Relaxed structures from a DFT study of these cases:
- a 2-atom Mg cluster on monolayer WSe2
- a single Mg adatom on monolayer WSe2
- a 3-atom Mg cluster on monolayer WSe2
- a 4-atom Mg cluster on monolayer WSe2
- a 5-atom Mg cluster on monolayer WSe2
- a 6-atom Mg cluster on monolayer WSe2

They can include metastable forms and reference structures, such as a clean host or a free molecule. Learned potentials proposed many of the starting structures, and made any amorphous part.

A slab (MgSe32W16), relaxed in r2SCAN+rVV10:
49
Lattice="13.1976 0 0 6.5988 11.4295 0 0 0 21.8" pbc="T T F"
Se 1.65 0.962 2.014
Se 4.949 0.954 1.999
Se 8.249 0.953 1.992
Se 11.549 0.953 1.999
Se 3.291 3.805 2.013
Se 6.596 3.808 1.999
Se 9.902 3.807 1.999
Se 13.206 3.806 2.014
Se 4.946 6.666 1.999
Se 8.249 6.668 1.998
Se 11.552 6.666 1.998
Se 14.849 6.667 1.999
Se 6.598 9.529 1.999
Se 9.899 9.529 1.998
Se 13.197 9.524 1.992
Se 16.497 9.525 1.992
W 3.305 0.001 3.663
W 13.191 0.002 3.664
W 1.649 2.857 3.692
W 4.948 2.851 3.664
W 8.248 2.853 3.66
W 11.547 2.851 3.664
W 6.597 5.713 3.662
W 9.9 5.714 3.662
W 13.201 5.719 3.663
W 16.491 5.717 3.664
W 8.248 8.574 3.662
W 11.549 8.573 3.66
W 14.846 8.578 3.658
W 18.143 8.574 3.66
W 13.202 11.426 3.657
W 16.492 11.426 3.658
Se 1.651 0.939 5.35
Se 4.96 0.946 5.331
Se 8.249 0.949 5.323
Se 11.539 0.947 5.332
Se 6.603 3.809 5.325
Se 9.895 3.809 5.325
Se 13.186 3.818 5.35
Se 4.951 6.67 5.325
Se 8.249 6.667 5.323
Se 11.546 6.671 5.326
Se 14.847 6.68 5.331
Se 6.597 9.522 5.325
Se 9.901 9.521 5.326
Se 13.199 9.526 5.324
Se 16.494 9.526 5.323
Se 3.311 3.816 5.351
Mg 14.843 2.854 7.713

A slab (MgSe32W16), relaxed in r2SCAN+rVV10:
49
Lattice="13.1976 0 0 6.5988 11.4295 0 0 0 21.8" pbc="T T F"
Se 1.649 0.963 2.008
Se 4.948 0.953 1.998
Se 8.248 0.953 1.993
Se 11.549 0.953 1.998
Se 3.29 3.804 2.008
Se 6.595 3.808 1.998
Se 9.902 3.808 1.998
Se 13.206 3.804 2.008
Se 4.945 6.665 1.998
Se 8.249 6.667 1.998
Se 11.552 6.665 1.998
Se 14.847 6.666 1.998
Se 6.598 9.529 1.998
Se 9.899 9.529 1.998
Se 13.197 9.524 1.993
Se 16.497 9.524 1.993
W 3.303 0.002 3.664
W 13.194 0.002 3.665
W 1.65 2.857 3.689
W 4.949 2.853 3.664
W 8.248 2.855 3.661
W 11.548 2.853 3.665
W 6.597 5.714 3.662
W 9.9 5.714 3.662
W 13.201 5.717 3.664
W 16.493 5.717 3.664
W 8.249 8.574 3.662
W 11.55 8.573 3.661
W 14.847 8.576 3.659
W 18.145 8.573 3.661
W 13.201 11.428 3.659
W 16.494 11.427 3.659
Se 1.65 0.94 5.345
Se 4.957 0.948 5.332
Se 11.539 0.948 5.332
Se 8.248 0.95 5.326
Se 3.31 3.816 5.345
Se 6.601 3.809 5.327
Se 9.895 3.809 5.328
Se 13.187 3.816 5.345
Se 4.95 6.67 5.327
Se 8.248 6.667 5.325
Se 11.547 6.67 5.328
Se 14.847 6.677 5.332
Se 6.597 9.522 5.328
Se 9.9 9.523 5.328
Se 13.2 9.526 5.326
Se 16.495 9.526 5.326
Mg 14.843 2.852 7.922

A slab (MgSe32W16), relaxed in r2SCAN+rVV10:
49
Lattice="13.1976 0 0 6.5988 11.4295 0 0 0 21.8" pbc="T T F"
Se 1.649 0.962 2.008
Se 4.949 0.953 1.998
Se 8.249 0.953 1.993
Se 11.548 0.952 1.998
Se 3.292 3.805 2.009
Se 6.595 3.807 1.999
Se 9.901 3.807 1.998
Se 13.206 3.805 2.008
Se 4.945 6.666 1.999
Se 8.248 6.667 1.998
Se 11.551 6.665 1.998
Se 14.848 6.667 1.998
Se 6.598 9.528 1.999
Se 9.899 9.528 1.998
Se 13.197 9.524 1.992
Se 16.497 9.525 1.993
W 3.304 0.003 3.663
W 13.192 0.003 3.664
W 1.649 2.857 3.688
W 4.95 2.851 3.665
W 8.249 2.855 3.661
W 11.548 2.852 3.664
W 6.597 5.714 3.662
W 9.9 5.713 3.662
W 13.203 5.718 3.663
W 16.492 5.719 3.665
W 8.248 8.574 3.662
W 11.55 8.573 3.661
W 14.847 8.577 3.658
W 18.145 8.573 3.661
W 13.201 11.427 3.659
W 16.494 11.427 3.659
Se 1.65 0.94 5.345
Se 4.958 0.946 5.333
Se 8.248 0.95 5.326
Se 11.539 0.947 5.333
Se 3.31 3.816 5.346
Se 6.602 3.81 5.327
Se 9.895 3.809 5.327
Se 13.187 3.817 5.345
Se 4.95 6.67 5.327
Se 8.248 6.667 5.325
Se 11.547 6.67 5.327
Se 14.847 6.678 5.333
Se 6.597 9.522 5.327
Se 9.9 9.522 5.327
Se 13.199 9.526 5.326
Se 16.494 9.526 5.326
Mg 1.65 2.858 7.769

A slab (MgSe32W16), relaxed in PBEsol:
49
Lattice="13.0828 0 0 6.5414 11.33 0 0 0 21.6103" pbc="T T F"
Se 4.906 0.945 1.959
Se 8.177 0.944 1.954
Se 11.447 0.944 1.959
Se 1.635 0.954 1.968
Se 3.263 3.772 1.969
Se 6.538 3.774 1.959
Se 9.815 3.774 1.959
Se 13.091 3.772 1.968
Se 4.902 6.608 1.959
Se 8.177 6.609 1.958
Se 11.451 6.607 1.958
Se 14.719 6.609 1.959
Se 6.541 9.445 1.959
Se 9.812 9.445 1.958
Se 13.082 9.442 1.953
Se 16.354 9.442 1.953
W 3.276 0.003 3.631
W 13.078 0.003 3.632
W 4.907 2.826 3.633
W 8.177 2.83 3.629
W 11.447 2.827 3.632
W 6.539 5.664 3.63
W 9.814 5.664 3.63
W 13.088 5.668 3.632
W 16.349 5.669 3.633
W 8.177 8.499 3.63
W 11.45 8.499 3.629
W 14.718 8.502 3.627
W 17.987 8.499 3.629
W 13.087 11.328 3.627
W 16.35 11.328 3.627
W 1.635 2.832 3.656
Se 1.636 0.932 5.321
Se 4.915 0.938 5.309
Se 8.176 0.942 5.302
Se 11.438 0.939 5.309
Se 3.281 3.783 5.322
Se 6.544 3.776 5.303
Se 9.809 3.776 5.303
Se 13.072 3.783 5.321
Se 4.907 6.612 5.304
Se 8.177 6.609 5.301
Se 11.447 6.612 5.303
Se 14.718 6.62 5.309
Se 6.54 9.439 5.303
Se 9.814 9.44 5.303
Se 13.084 9.443 5.301
Se 16.351 9.443 5.302
Mg 1.636 2.833 7.724

A slab (MgSe32W16), relaxed in rev-vdW-DF2:
49
Lattice="13.2181 0 0 6.609 11.4472 0 0 0 21.8338" pbc="T T F"
Se 1.653 0.965 1.998
Se 4.956 0.952 1.986
Se 8.261 0.955 1.983
Se 11.566 0.955 1.986
Se 3.294 3.81 1.996
Se 6.609 3.817 1.988
Se 9.915 3.814 1.988
Se 13.228 3.811 1.998
Se 4.958 6.676 1.988
Se 8.259 6.677 1.99
Se 11.568 6.677 1.988
Se 14.869 6.678 1.987
Se 6.609 9.541 1.988
Se 9.914 9.542 1.988
Se 13.218 9.539 1.983
Se 16.523 9.538 1.983
W 3.308 0 3.669
W 13.215 0.001 3.668
W 1.653 2.862 3.697
W 4.957 2.859 3.666
W 8.261 2.86 3.669
W 11.565 2.859 3.669
W 6.608 5.723 3.673
W 9.915 5.723 3.669
W 13.22 5.726 3.669
W 16.52 5.724 3.666
W 8.262 8.587 3.669
W 11.567 8.586 3.667
W 14.87 8.589 3.666
W 18.173 8.587 3.668
W 13.222 11.445 3.665
W 16.519 11.445 3.664
Se 8.262 0.95 5.348
Se 9.913 3.815 5.35
Se 8.263 6.678 5.349
Se 6.608 9.54 5.35
Se 13.22 9.541 5.348
Se 16.52 9.542 5.348
Se 1.652 0.941 5.366
Se 11.559 0.95 5.352
Se 4.964 0.952 5.351
Se 3.317 3.822 5.365
Se 6.609 3.812 5.35
Se 13.207 3.822 5.366
Se 4.953 6.679 5.35
Se 11.566 6.68 5.35
Se 14.871 6.684 5.352
Se 9.916 9.538 5.351
Mg 1.652 2.861 8.023

A slab (Mg2Se32W16), relaxed in r2SCAN+rVV10:
50
Lattice="13.1976 0 0 6.5988 11.4295 0 0 0 21.8" pbc="T T F"
Se 1.649 0.946 2.005
Se 8.249 0.945 2.013
Se 11.541 0.95 1.995
Se 4.956 0.95 1.997
Se 3.302 3.807 1.998
Se 6.599 3.806 1.997
Se 9.901 3.809 2.001
Se 13.195 3.808 2.001
Se 4.954 6.67 1.997
Se 8.248 6.667 1.995
Se 11.546 6.672 1.998
Se 14.849 6.675 2
Se 6.601 9.527 1.999
Se 9.899 9.527 1.999
Se 13.194 9.528 1.994
Se 16.503 9.526 1.992
W 14.847 8.591 3.648
W 1.649 2.855 3.664
W 4.952 2.855 3.662
W 8.247 2.869 3.664
W 11.542 2.851 3.663
W 3.304 5.714 3.659
W 6.599 5.712 3.661
W 9.897 5.718 3.661
W 13.193 5.717 3.661
W 4.954 8.573 3.663
W 8.249 8.568 3.66
W 11.543 8.575 3.665
W 9.903 11.426 3.665
W 13.182 11.417 3.67
W 16.509 11.415 3.668
W 19.787 11.426 3.665
Se 11.544 0.948 5.345
Se 1.649 0.95 5.327
Se 4.951 0.951 5.343
Se 8.248 0.966 5.348
Se 3.298 3.811 5.328
Se 6.596 3.816 5.331
Se 9.9 3.819 5.33
Se 13.197 3.811 5.326
Se 4.95 6.665 5.326
Se 8.247 6.668 5.327
Se 11.548 6.668 5.327
Se 14.85 6.675 5.311
Se 6.604 9.519 5.331
Se 9.895 9.521 5.333
Se 13.191 9.521 5.35
Se 16.507 9.52 5.345
Mg 13.271 11.267 7.815
Mg 16.381 11.239 7.858

A slab (Mg2Se32W16), relaxed in r2SCAN+rVV10:
50
Lattice="13.1976 0 0 6.5988 11.4295 0 0 0 21.8" pbc="T T F"
Se 1.646 0.949 1.99
Se 4.95 0.952 1.991
Se 8.247 0.958 2.001
Se 11.55 0.957 1.999
Se 3.301 3.812 1.99
Se 6.6 3.811 1.996
Se 9.9 3.827 2.009
Se 13.199 3.812 1.997
Se 4.953 6.662 2.001
Se 8.263 6.66 2.009
Se 11.534 6.658 2.006
Se 14.844 6.662 2.001
Se 6.604 9.525 1.999
Se 9.9 9.526 1.997
Se 13.192 9.524 2.001
Se 16.498 9.526 2
W 0.002 0.001 3.662
W 3.297 0.008 3.656
W 6.593 0.003 3.663
W 9.898 0.003 3.664
W 1.655 2.852 3.654
W 4.943 2.854 3.655
W 8.242 2.864 3.661
W 11.556 2.862 3.661
W 3.299 5.709 3.663
W 6.601 5.706 3.662
W 9.899 5.715 3.692
W 13.191 5.707 3.663
W 4.952 8.57 3.662
W 8.256 8.577 3.661
W 11.538 8.571 3.661
W 14.844 8.57 3.662
Se 1.653 0.955 5.326
Se 4.943 0.957 5.323
Se 8.247 0.953 5.325
Se 11.551 0.951 5.327
Se 3.299 3.802 5.323
Se 6.588 3.803 5.333
Se 13.212 3.8 5.331
Se 4.948 6.667 5.325
Se 14.848 6.666 5.324
Se 6.598 9.527 5.326
Se 9.898 9.541 5.331
Se 13.197 9.526 5.324
Se 16.497 9.524 5.324
Se 9.9 3.794 5.358
Se 8.236 6.677 5.358
Se 11.56 6.675 5.361
Mg 9.895 5.711 7.436
Mg 9.82 5.699 10.577

A slab (Mg2Se32W16), relaxed in r2SCAN+rVV10:
50
Lattice="13.1976 0 0 6.5988 11.4295 0 0 0 21.8" pbc="T T F"
Se 1.656 0.957 2.005
Se 4.947 0.951 1.998
Se 8.243 0.951 1.995
Se 11.55 0.957 2
Se 3.297 3.808 1.998
Se 6.599 3.81 1.99
Se 9.9 3.809 1.996
Se 13.199 3.818 1.997
Se 4.945 6.663 1.995
Se 8.249 6.669 1.997
Se 11.554 6.67 2.015
Se 14.848 6.66 1.995
Se 6.603 9.524 1.998
Se 9.905 9.523 1.994
Se 13.192 9.528 1.995
Se 16.491 9.521 1.997
W 14.831 8.561 3.647
W 0.002 0.001 3.664
W 6.595 0.005 3.665
W 9.894 0.003 3.659
W 4.955 2.861 3.658
W 8.245 2.856 3.659
W 11.549 2.865 3.663
W 14.847 2.866 3.668
W 3.301 5.708 3.665
W 6.596 5.711 3.658
W 9.885 5.706 3.662
W 13.218 5.708 3.671
W 4.95 8.567 3.659
W 8.255 8.571 3.662
W 11.55 8.593 3.67
W 9.905 11.425 3.667
Se 1.652 0.953 5.329
Se 4.952 0.962 5.334
Se 8.25 0.955 5.327
Se 11.547 0.952 5.326
Se 3.309 3.807 5.334
Se 6.599 3.81 5.327
Se 9.89 3.802 5.331
Se 13.199 3.812 5.348
Se 4.952 6.667 5.326
Se 8.238 6.665 5.329
Se 11.529 6.657 5.349
Se 14.859 6.664 5.349
Se 6.598 9.524 5.327
Se 9.901 9.524 5.347
Se 13.2 9.536 5.348
Se 16.491 9.521 5.312
Mg 13.257 5.852 7.748
Mg 11.702 8.565 7.745

A slab (Mg2Se32W16), relaxed in r2SCAN+rVV10:
50
Lattice="13.1976 0 0 6.5988 11.4295 0 0 0 21.8" pbc="T T F"
Se 1.65 0.945 1.995
Se 4.946 0.949 1.995
Se 8.25 0.955 1.997
Se 11.555 0.956 2.016
Se 3.293 3.806 1.998
Se 6.603 3.808 1.999
Se 9.905 3.807 1.996
Se 13.191 3.814 1.994
Se 4.951 6.671 1.998
Se 8.254 6.67 2.005
Se 11.545 6.666 1.997
Se 14.842 6.666 1.994
Se 6.6 9.533 1.994
Se 9.896 9.523 1.997
Se 13.198 9.525 1.99
Se 16.5 9.525 1.996
W 14.828 2.848 3.646
W 4.95 2.852 3.66
W 8.255 2.855 3.663
W 11.552 2.879 3.671
W 6.6 5.716 3.664
W 9.906 5.71 3.666
W 13.193 5.719 3.664
W 16.493 5.719 3.659
W 4.952 8.58 3.662
W 8.247 8.582 3.666
W 11.553 8.575 3.657
W 14.844 8.571 3.658
W 6.619 11.42 3.673
W 9.9 11.423 3.665
W 13.195 11.426 3.659
W 16.483 11.421 3.663
Se 1.663 0.949 5.349
Se 8.238 0.949 5.331
Se 4.952 0.951 5.326
Se 3.293 3.806 5.311
Se 6.598 3.809 5.327
Se 9.901 3.81 5.348
Se 13.2 3.822 5.349
Se 4.948 6.667 5.327
Se 8.25 6.669 5.327
Se 11.55 6.676 5.334
Se 14.848 6.67 5.326
Se 6.6 9.527 5.349
Se 9.907 9.521 5.334
Se 13.198 9.524 5.326
Se 16.489 9.517 5.33
Se 11.531 0.942 5.353
Mg 13.274 0.161 7.743
Mg 11.694 2.857 7.747

A slab (Mg2Se32W16), relaxed in r2SCAN+rVV10:
50
Lattice="13.1976 0 0 6.5988 11.4295 0 0 0 21.8" pbc="T T F"
Se 4.956 0.949 1.997
Se 11.541 0.95 1.997
Se 1.646 0.952 1.998
Se 8.254 0.956 1.996
Se 3.298 3.816 1.999
Se 6.604 3.809 1.996
Se 9.9 3.806 1.998
Se 13.192 3.814 2.007
Se 4.946 6.665 1.996
Se 8.246 6.667 1.989
Se 11.552 6.665 2
Se 14.846 6.672 1.998
Se 6.6 9.527 1.994
Se 9.902 9.52 1.995
Se 13.195 9.519 1.992
Se 16.49 9.53 2.014
W 13.215 11.417 3.647
W 9.895 0.021 3.673
W 4.952 2.861 3.659
W 8.253 2.862 3.666
W 11.54 2.853 3.667
W 14.846 2.858 3.665
W 6.602 5.714 3.66
W 9.892 5.718 3.655
W 13.198 5.724 3.671
W 16.496 5.721 3.665
W 4.964 8.565 3.659
W 8.251 8.568 3.658
W 11.548 8.566 3.666
W 14.825 8.568 3.669
W 9.897 11.424 3.658
W 19.791 11.427 3.661
Se 4.954 0.948 5.311
Se 1.651 0.951 5.327
Se 11.548 0.952 5.35
Se 3.3 3.808 5.328
Se 6.597 3.813 5.327
Se 9.896 3.821 5.335
Se 13.196 3.809 5.33
Se 4.957 6.664 5.33
Se 8.25 6.667 5.327
Se 11.536 6.664 5.335
Se 14.845 6.672 5.346
Se 6.608 9.521 5.33
Se 9.895 9.524 5.326
Se 13.187 9.52 5.346
Se 16.515 9.513 5.346
Se 8.246 0.964 5.351
Mg 16.365 11.388 7.691
Mg 14.678 8.769 7.826

A slab (Mg2Se32W16), relaxed in r2SCAN+rVV10:
50
Lattice="13.1976 0 0 6.5988 11.4295 0 0 0 21.8" pbc="T T F"
Se 1.653 0.951 1.985
Se 4.947 0.951 1.999
Se 8.251 0.957 1.996
Se 11.547 0.952 2.008
Se 3.298 3.809 2.005
Se 6.602 3.808 2.009
Se 9.895 3.806 1.996
Se 13.197 3.811 2
Se 4.949 6.669 2.005
Se 8.248 6.668 1.999
Se 11.548 6.666 1.996
Se 14.849 6.667 1.998
Se 6.6 9.522 1.985
Se 9.9 9.524 1.995
Se 13.199 9.525 1.995
Se 16.496 9.527 2.001
W 6.62 11.416 3.648
W 6.6 0.001 3.658
W 14.839 2.849 3.661
W 4.949 2.853 3.668
W 8.256 2.853 3.676
W 11.544 2.873 3.666
W 6.603 5.718 3.669
W 9.899 5.714 3.658
W 13.2 5.719 3.664
W 16.494 5.716 3.667
W 8.249 8.578 3.659
W 11.551 8.57 3.659
W 14.845 8.569 3.663
W 18.15 8.584 3.661
W 9.893 11.426 3.661
W 16.481 11.426 3.668
Se 1.645 0.946 5.338
Se 4.947 0.946 5.328
Se 8.247 0.952 5.344
Se 11.544 0.956 5.33
Se 3.295 3.806 5.327
Se 6.597 3.81 5.336
Se 9.899 3.811 5.344
Se 13.2 3.817 5.336
Se 4.95 6.673 5.327
Se 8.253 6.673 5.328
Se 11.548 6.669 5.327
Se 14.845 6.669 5.332
Se 6.603 9.531 5.337
Se 9.903 9.521 5.329
Se 13.196 9.523 5.327
Se 16.491 9.519 5.338
Mg 13.018 0.081 7.796
Mg 10.244 1.653 7.967

A slab (Mg2Se32W16), relaxed in r2SCAN+rVV10:
50
Lattice="13.1976 0 0 6.5988 11.4295 0 0 0 21.8" pbc="T T F"
Se 1.65 0.952 1.99
Se 4.949 0.952 1.99
Se 8.247 0.959 1.999
Se 11.549 0.959 1.999
Se 3.299 3.81 1.99
Se 6.599 3.81 1.997
Se 9.898 3.824 2.005
Se 13.197 3.81 1.997
Se 4.954 6.662 1.999
Se 8.261 6.66 2.005
Se 11.536 6.66 2.005
Se 14.842 6.662 1.999
Se 6.605 9.522 1.999
Se 9.898 9.525 1.997
Se 13.191 9.523 1.999
Se 16.497 9.525 1.997
W 0.005 0.003 3.661
W 3.299 0.007 3.657
W 6.595 0.003 3.661
W 9.898 0.003 3.662
W 1.656 2.854 3.656
W 4.943 2.854 3.657
W 8.243 2.865 3.663
W 11.553 2.865 3.663
W 3.299 5.71 3.661
W 6.602 5.707 3.663
W 9.898 5.715 3.688
W 13.194 5.706 3.664
W 4.951 8.57 3.662
W 8.258 8.573 3.663
W 11.539 8.573 3.663
W 14.845 8.571 3.662
Se 1.653 0.955 5.325
Se 4.945 0.955 5.326
Se 8.246 0.951 5.325
Se 11.55 0.951 5.325
Se 3.299 3.805 5.325
Se 6.587 3.803 5.335
Se 13.21 3.802 5.335
Se 4.947 6.666 5.325
Se 14.85 6.666 5.326
Se 6.598 9.527 5.325
Se 9.899 9.539 5.335
Se 13.198 9.527 5.325
Se 16.497 9.524 5.324
Se 9.898 3.798 5.357
Se 8.238 6.673 5.357
Se 11.558 6.673 5.358
Mg 9.897 5.715 7.51
Mg 9.733 5.681 10.711

A slab (Mg2Se32W16), relaxed in PBEsol:
50
Lattice="13.0828 0 0 6.5414 11.33 0 0 0 21.6103" pbc="T T F"
Se 1.642 0.948 1.966
Se 4.904 0.943 1.958
Se 8.172 0.943 1.955
Se 11.449 0.948 1.96
Se 3.268 3.775 1.958
Se 6.542 3.776 1.951
Se 9.814 3.776 1.956
Se 13.085 3.784 1.957
Se 4.902 6.605 1.955
Se 8.178 6.611 1.957
Se 11.453 6.612 1.975
Se 14.719 6.602 1.955
Se 6.545 9.441 1.959
Se 9.819 9.44 1.954
Se 13.077 9.446 1.955
Se 16.348 9.438 1.957
W 0.002 0.001 3.632
W 6.537 0.005 3.633
W 9.808 0.003 3.627
W 4.912 2.836 3.626
W 8.173 2.832 3.627
W 11.448 2.84 3.631
W 14.718 2.841 3.636
W 3.273 5.659 3.633
W 6.538 5.662 3.626
W 9.799 5.656 3.63
W 13.103 5.659 3.639
W 4.907 8.493 3.627
W 8.183 8.497 3.63
W 11.45 8.518 3.638
W 14.702 8.487 3.615
W 9.819 11.325 3.635
Se 1.637 0.945 5.305
Se 8.178 0.947 5.303
Se 11.447 0.943 5.302
Se 4.909 0.953 5.31
Se 3.28 3.774 5.31
Se 6.541 3.776 5.303
Se 9.804 3.769 5.307
Se 13.084 3.779 5.323
Se 4.909 6.609 5.302
Se 8.166 6.606 5.305
Se 11.428 6.599 5.325
Se 14.73 6.606 5.324
Se 6.54 9.441 5.303
Se 9.815 9.441 5.323
Se 16.348 9.438 5.288
Se 13.085 9.453 5.323
Mg 13.141 5.801 7.703
Mg 11.6 8.49 7.7

A slab (Mg2Se32W16), relaxed in rev-vdW-DF2:
50
Lattice="13.2181 0 0 6.609 11.4472 0 0 0 21.8338" pbc="T T F"
Se 1.657 0.957 1.993
Se 4.956 0.952 1.987
Se 8.257 0.953 1.986
Se 11.567 0.957 1.988
Se 3.303 3.815 1.987
Se 6.61 3.816 1.981
Se 9.915 3.816 1.987
Se 13.219 3.823 1.986
Se 4.954 6.674 1.986
Se 8.263 6.678 1.987
Se 11.572 6.681 2.003
Se 14.869 6.671 1.986
Se 6.612 9.538 1.988
Se 9.92 9.536 1.986
Se 13.212 9.541 1.985
Se 16.519 9.537 1.986
W 0.001 0.001 3.669
W 6.605 0.002 3.671
W 9.911 0.002 3.666
W 4.961 2.864 3.663
W 8.258 2.861 3.665
W 11.567 2.867 3.668
W 14.87 2.868 3.671
W 3.305 5.719 3.671
W 6.607 5.721 3.665
W 9.904 5.718 3.67
W 13.234 5.718 3.679
W 4.957 8.582 3.666
W 8.266 8.584 3.667
W 11.569 8.602 3.679
W 14.858 8.578 3.655
W 9.919 11.444 3.671
Se 8.262 0.956 5.349
Se 11.565 0.953 5.349
Se 6.608 3.815 5.349
Se 4.959 6.677 5.349
Se 6.608 9.539 5.349
Se 16.518 9.537 5.338
Se 1.653 0.955 5.35
Se 4.958 0.962 5.355
Se 3.312 3.813 5.355
Se 9.908 3.81 5.353
Se 13.219 3.814 5.365
Se 8.253 6.675 5.353
Se 11.553 6.67 5.369
Se 14.88 6.678 5.366
Se 9.913 9.54 5.364
Se 13.223 9.547 5.367
Mg 13.301 5.818 7.922
Mg 11.689 8.609 7.923

A slab (Mg2Se32W16), relaxed in PBEsol:
50
Lattice="13.0828 0 0 6.5414 11.33 0 0 0 21.6103" pbc="T T F"
Se 1.636 0.946 1.95
Se 4.905 0.945 1.949
Se 3.27 3.775 1.949
Se 8.177 0.952 1.958
Se 11.447 0.952 1.958
Se 6.543 3.777 1.959
Se 9.812 3.791 1.968
Se 13.082 3.777 1.96
Se 4.913 6.607 1.958
Se 8.189 6.602 1.968
Se 11.434 6.603 1.967
Se 14.711 6.607 1.958
Se 6.547 9.437 1.958
Se 9.812 9.439 1.959
Se 13.077 9.436 1.958
Se 16.354 9.441 1.958
W 0.003 0.002 3.625
W 3.271 0.007 3.624
W 6.538 0.002 3.625
W 9.812 0.003 3.629
W 1.641 2.829 3.626
W 4.9 2.829 3.625
W 8.173 2.838 3.633
W 11.45 2.837 3.634
W 3.271 5.661 3.625
W 6.544 5.66 3.633
W 13.079 5.66 3.632
W 4.909 8.496 3.63
W 8.183 8.498 3.634
W 11.441 8.496 3.634
W 14.716 8.496 3.631
W 9.813 5.665 3.661
Se 1.638 0.944 5.3
Se 4.904 0.945 5.3
Se 8.173 0.94 5.301
Se 11.451 0.94 5.301
Se 3.271 3.775 5.3
Se 6.529 3.77 5.31
Se 9.812 3.764 5.333
Se 13.094 3.771 5.31
Se 4.901 6.607 5.301
Se 8.166 6.615 5.333
Se 11.458 6.614 5.334
Se 14.723 6.607 5.301
Se 6.541 9.447 5.301
Se 13.084 9.447 5.301
Se 16.354 9.442 5.301
Se 9.812 9.456 5.31
Mg 9.809 5.664 7.573
Mg 9.668 5.635 10.778

A slab (Mg2Se32W16), relaxed in rev-vdW-DF2:
50
Lattice="13.2181 0 0 6.609 11.4472 0 0 0 21.8338" pbc="T T F"
Se 1.654 0.957 1.982
Se 4.955 0.956 1.981
Se 8.262 0.959 1.988
Se 11.565 0.959 1.988
Se 3.304 3.812 1.982
Se 6.608 3.815 1.987
Se 9.914 3.824 1.994
Se 13.22 3.813 1.988
Se 4.962 6.677 1.988
Se 8.27 6.673 1.994
Se 11.557 6.674 1.991
Se 14.866 6.678 1.988
Se 6.612 9.535 1.989
Se 9.914 9.54 1.988
Se 13.215 9.535 1.989
Se 16.523 9.538 1.991
W 0.003 0.001 3.665
W 3.304 0.006 3.664
W 6.606 0.002 3.664
W 9.914 0.003 3.669
W 1.657 2.859 3.668
W 4.952 2.859 3.666
W 8.258 2.865 3.668
W 11.569 2.865 3.669
W 3.305 5.72 3.664
W 6.61 5.719 3.668
W 9.916 5.724 3.689
W 13.215 5.72 3.666
W 4.96 8.584 3.672
W 8.265 8.587 3.669
W 11.561 8.585 3.669
W 14.868 8.584 3.672
Se 1.654 0.953 5.349
Se 4.955 0.954 5.348
Se 8.258 0.952 5.348
Se 11.569 0.952 5.349
Se 3.306 3.816 5.349
Se 4.954 6.673 5.349
Se 14.872 6.673 5.348
Se 6.611 9.544 5.349
Se 13.216 9.544 5.349
Se 16.523 9.541 5.349
Se 6.601 3.811 5.355
Se 9.914 3.808 5.371
Se 13.225 3.813 5.355
Se 8.255 6.681 5.371
Se 11.573 6.68 5.371
Se 9.913 9.55 5.355
Mg 9.912 5.723 7.749
Mg 9.389 5.615 11.011

A slab (Mg3Se32W16), relaxed in r2SCAN+rVV10:
51
Lattice="13.1976 0 0 6.5988 11.4295 0 0 0 21.8" pbc="T T F"
Se 1.648 0.943 1.994
Se 4.946 0.953 1.999
Se 8.251 0.961 2.01
Se 11.555 0.955 2.003
Se 3.303 3.813 1.992
Se 6.599 3.81 1.991
Se 9.897 3.811 1.99
Se 13.189 3.813 1.993
Se 4.95 6.666 1.99
Se 8.249 6.668 2.021
Se 11.548 6.668 1.99
Se 14.848 6.663 1.998
Se 6.6 9.525 1.992
Se 9.899 9.524 1.992
Se 13.191 9.521 2.009
Se 16.505 9.523 2.009
W 14.845 2.856 3.647
W 6.593 0.004 3.666
W 9.906 0.004 3.668
W 4.947 2.86 3.659
W 8.249 2.88 3.665
W 11.544 2.863 3.662
W 3.302 5.713 3.66
W 6.571 5.698 3.659
W 9.925 5.698 3.66
W 13.195 5.713 3.659
W 4.967 8.561 3.663
W 8.247 8.602 3.661
W 11.53 8.562 3.664
W 14.848 8.565 3.666
W 6.601 11.425 3.665
W 9.895 11.428 3.661
Se 1.651 0.964 5.324
Se 4.945 0.955 5.325
Se 8.249 0.959 5.324
Se 11.552 0.958 5.33
Se 3.289 3.804 5.321
Se 6.587 3.812 5.342
Se 9.906 3.818 5.347
Se 13.207 3.804 5.322
Se 4.947 6.658 5.341
Se 11.554 6.658 5.34
Se 14.848 6.662 5.324
Se 6.605 9.529 5.344
Se 9.891 9.531 5.345
Se 13.193 9.522 5.324
Se 16.503 9.521 5.324
Se 8.248 6.665 5.37
Mg 6.719 5.746 7.728
Mg 9.772 5.786 7.715
Mg 8.231 8.451 7.721

A slab (Mg3Se32W16), relaxed in r2SCAN+rVV10:
51
Lattice="13.1976 0 0 6.5988 11.4295 0 0 0 21.8" pbc="T T F"
Se 1.65 0.948 2
Se 11.545 0.95 1.991
Se 4.956 0.952 1.994
Se 8.249 0.957 2
Se 3.306 3.812 2.001
Se 6.603 3.807 2.002
Se 9.894 3.808 2.001
Se 13.195 3.813 2
Se 4.95 6.672 2.001
Se 8.245 6.665 1.997
Se 11.547 6.67 1.999
Se 14.849 6.674 1.994
Se 6.596 9.524 2.001
Se 9.9 9.522 1.998
Se 13.197 9.524 1.999
Se 16.501 9.523 1.999
W 1.65 2.857 3.662
W 4.955 2.857 3.664
W 8.247 2.863 3.674
W 11.541 2.856 3.66
W 3.302 5.72 3.661
W 6.595 5.713 3.664
W 9.894 5.716 3.661
W 13.194 5.722 3.66
W 4.952 8.568 3.671
W 8.247 8.568 3.661
W 11.542 8.569 3.668
W 14.848 8.576 3.654
W 6.595 11.424 3.661
W 9.902 11.423 3.659
W 13.201 11.428 3.653
W 16.494 11.427 3.65
Se 4.956 0.948 5.326
Se 11.542 0.95 5.324
Se 1.652 0.952 5.324
Se 3.298 3.81 5.328
Se 6.596 3.815 5.337
Se 9.902 3.818 5.332
Se 13.197 3.811 5.323
Se 4.95 6.663 5.336
Se 8.247 6.666 5.328
Se 11.543 6.663 5.331
Se 14.848 6.675 5.325
Se 6.606 9.522 5.332
Se 9.892 9.523 5.331
Se 8.252 0.96 5.358
Se 13.19 9.52 5.355
Se 16.506 9.524 5.358
Mg 14.857 8.653 7.772
Mg 13.267 11.409 7.781
Mg 16.451 11.414 7.853
